Relaxed crystal structures

Al2F7 (R3m), relaxed in r2SCAN:
{"group": "R3m", "cell": {"a": 6.834, "c": 16.722}, "sites": [["Al", "3a", 0, 0, 0], ["Al", "9b", 0.8331, 0.1669, 0.1667], ["F", "9b", 0.1241, 0.8759, 0.1875], ["F", "9b", 0.8765, 0.1235, 0.813], ["F", "9b", 0.8757, 0.1243, 0.0629], ["F", "9b", 0.1236, 0.8764, 0.9369], ["F", "3a", 0, 0, 0.3368], ["F", "3a", 0, 0, 0.4205]]}

Al2F7 (I-4m2), relaxed in r2SCAN:
{"group": "I-4m2", "cell": {"a": 6.805, "c": 9.699}, "sites": [["Al", "8i", 0.2512, 0, 0.6243], ["F", "4e", 0, 0, 0.3164], ["F", "8g", 0.3127, 0.3127, 0], ["F", "4f", 0, 0.5, 0.0624], ["F", "8h", 0.1863, 0.6863, 0.25], ["F", "4e", 0, 0, 0.0726]]}

AlF4 (I41/amd), relaxed in r2SCAN:
{"group": "I4_1/amd", "origin": 2, "cell": {"a": 6.8, "c": 9.763}, "sites": [["Al", "8c", 0, 0, 0], ["F", "8e", 0, 0.25, 0.0595], ["F", "16g", 0.1866, 0.4366, 0.875], ["F", "8e", 0, 0.25, 0.3029]]}

Al3F11 (C2/m), relaxed in r2SCAN:
{"group": "C2/m", "cell": {"a": 12.072, "b": 6.986, "c": 7.203, "beta": 89.29}, "sites": [["Al", "2b", 0, 0.5, 0], ["Al", "2d", 0, 0.5, 0.5], ["Al", "4e", 0.25, 0.25, 0], ["Al", "4f", 0.25, 0.25, 0.5], ["F", "4i", 0.2111, 0, 1.0036], ["F", "4i", 0.2114, 0, 0.4987], ["F", "8j", 0.3938, 0.1815, 0.0053], ["F", "8j", 0.3939, 0.1818, 0.4907], ["F", "4i", 0.5065, 0, 0.25], ["F", "8j", 0.2461, 0.2547, 0.2501], ["F", "4i", 0.0461, 0, 0.3093], ["F", "4i", 0.9532, 0, 0.1937]]}

Al8F25 (P-42m), relaxed in r2SCAN:
{"group": "P-42m", "cell": {"a": 9.628, "c": 9.643}, "sites": [["Al", "4n", 0.6248, 0.6248, 0.6251], ["Al", "4n", 0.1258, 0.1258, 0.624], ["Al", "8o", 0.1249, 0.6251, 0.125], ["F", "2g", 0, 0, 0.3169], ["F", "4i", 0.3132, 0, 0], ["F", "2h", 0.5, 0.5, 0.3127], ["F", "4l", 0.1869, 0.5, 0], ["F", "4m", 0, 0.5, 0.1871], ["F", "4k", 0.188, 0, 0.5], ["F", "4j", 0.3133, 0.5, 0.5], ["F", "4n", 0.2504, 0.2504, 0.5622], ["F", "4n", 0.2499, 0.2499, 0.9369], ["F", "8o", 0.5631, 0.25, 0.2501], ["F", "8o", 0.9367, 0.2501, 0.2506], ["F", "2g", 0, 0, 0.073]]}

Al6F19 (P1), relaxed in r2SCAN:
{"group": "P1", "cell": {"a": 8.865, "b": 8.814, "c": 8.837, "alpha": 80.44, "beta": 80.59, "gamma": 120.21}, "sites": [["Al", "1a", 0.875, 0.875, 0.375], ["Al", "1a", 0.047, 0.7099, 0.8678], ["Al", "1a", 0.2131, 0.544, 0.3688], ["Al", "1a", 0.3811, 0.3781, 0.8684], ["Al", "1a", 0.5484, 0.2121, 0.3681], ["Al", "1a", 0.7082, 0.0441, 0.8682], ["Al", "1a", 0.1337, 0.1297, 0.6135], ["Al", "1a", 0.3003, 0.9602, 0.1199], ["Al", "1a", 0.4605, 0.7933, 0.6197], ["Al", "1a", 0.6268, 0.6257, 0.1203], ["Al", "1a", 0.7958, 0.4611, 0.6195], ["Al", "1a", 0.9615, 0.2943, 0.1199], ["F", "1a", 0.1869, 0.8447, -0.0185], ["F", "1a", 0.3447, 0.6851, 0.4824], ["F", "1a", 0.5074, 0.5164, -0.0149], ["F", "1a", 0.6737, 0.3537, 0.4845], ["F", "1a", 0.8358, 0.1864, -0.0148], ["F", "1a", 1.0102, 0.0192, 0.4828], ["F", "1a", 0.1698, 0.3328, -0.0048], ["F", "1a", 0.339, 0.1703, 0.4874], ["F", "1a", 0.5075, 1.0089, -0.0064], ["F", "1a", 0.6704, 0.8341, 0.5027], ["F", "1a", 0.839, 0.6714, -0.0058], ["F", "1a", 1.0057, 0.5057, 0.4934], ["F", "1a", 0.661, 0.837, 0.0064], ["F", "1a", 0.8439, 0.678, 0.5087], ["F", "1a", 0.0138, 0.5108, 0.0019], ["F", "1a", 0.1797, 0.3455, 0.502], ["F", "1a", 0.3525, 0.1797, 0.0033], ["F", "1a", 0.5154, 0.013, 0.5031], ["F", "1a", 0.5751, 0.9024, 0.7568], ["F", "1a", 0.7416, 0.7314, 0.2625], ["F", "1a", 0.9156, 0.5678, 0.7556], ["F", "1a", 0.0848, 0.4058, 0.2523], ["F", "1a", 0.2668, 0.2484, 0.7388], ["F", "1a", 0.4235, 0.0702, 0.2523], ["F", "1a", 0.5898, 0.4214, 0.7455], ["F", "1a", 0.7568, 0.2579, 0.2439], ["F", "1a", 0.913, 0.0894, 0.7254], ["F", "1a", 0.0924, 0.9084, 0.2634], ["F", "1a", 0.2499, 0.7479, 0.7386], ["F", "1a", 0.4174, 0.5775, 0.2463], ["F", "1a", 0.0842, 0.9105, 0.7275], ["F", "1a", 0.2525, 0.7438, 0.2327], ["F", "1a", 0.4095, 0.5765, 0.738], ["F", "1a", 0.5807, 0.4098, 0.2321], ["F", "1a", 0.7422, 0.2431, 0.7332], ["F", "1a", 0.9017, 0.0773, 0.249], ["F", "1a", 0.025, 0.9762, 0.0639], ["F", "1a", 0.9818, 0.0249, 0.9255]]}

Al3F11 (P21/c), relaxed in PBE0:
{"group": "P2_1/c", "cell": {"a": 3.613, "b": 7.008, "c": 12.145, "beta": 89.56}, "sites": [["Al", "2c", 0, 0, 0.5], ["Al", "4e", 0.0024, 0.2523, 0.2513], ["F", "4e", 0.004, 0.0027, 0.2128], ["F", "4e", 0.0038, 0.1826, 0.3946], ["F", "4e", -0.0038, 0.8206, 0.3928], ["F", "2d", 0.5, 0, 0.5], ["F", "4e", 0.5021, 0.2527, 0.2515], ["F", "4e", 0.6135, 0.0653, 0.0251]]}

Al3F11 (P21/c), relaxed in r2SCAN:
{"group": "P2_1/c", "cell": {"a": 3.604, "b": 6.975, "c": 12.096, "beta": 89.63}, "sites": [["Al", "2c", 0, 0, 0.5], ["Al", "4e", 0.0018, 0.2509, 0.2509], ["F", "4e", 0.0041, 0.0012, 0.2123], ["F", "4e", 0.0041, 0.1825, 0.3946], ["F", "4e", 0.9976, 0.8179, 0.3937], ["F", "2d", 0.5, 0, 0.5], ["F", "4e", 0.5017, 0.2514, 0.2509], ["F", "4e", 0.6155, 0.0689, 0.0246]]}

Al3F11 (C2/c), relaxed in r2SCAN:
{"group": "C2/c", "cell": {"a": 6.975, "b": 12.093, "c": 7.207, "beta": 89.4}, "sites": [["Al", "4e", 0, 0.5003, 0.25], ["Al", "8f", 0.2502, 0.2514, 0.25], ["F", "4e", 0, 0.2144, 0.25], ["F", "4e", 0, 0.79, 0.25], ["F", "8f", 0.1825, 0.3951, 0.2485], ["F", "8f", 0.1823, 0.6068, 0.2484], ["F", "4b", 0, 0.5, 0], ["F", "4c", 0.25, 0.25, 0], ["F", "4d", 0.25, 0.25, 0.5], ["F", "8f", 0.0695, 0.0236, 0.0577]]}

Al3F11 (I41/amd), relaxed in r2SCAN:
{"group": "I4_1/amd", "origin": 2, "cell": {"a": 6.802, "c": 29.175}, "sites": [["Al", "8c", 0, 0, 0], ["Al", "16h", 0, 0, 0.3333], ["F", "8e", 0, 0.25, 0.9796], ["F", "8e", 0, 0.25, 0.6467], ["F", "8e", 0, 0.25, 0.3136], ["F", "16g", 0.687, 0.937, 0.875], ["F", "32i", 0.1867, 0.4367, 0.7083], ["F", "8e", 0, 0.25, 0.1843], ["F", "8e", 0, 0.25, 0.2326]]}
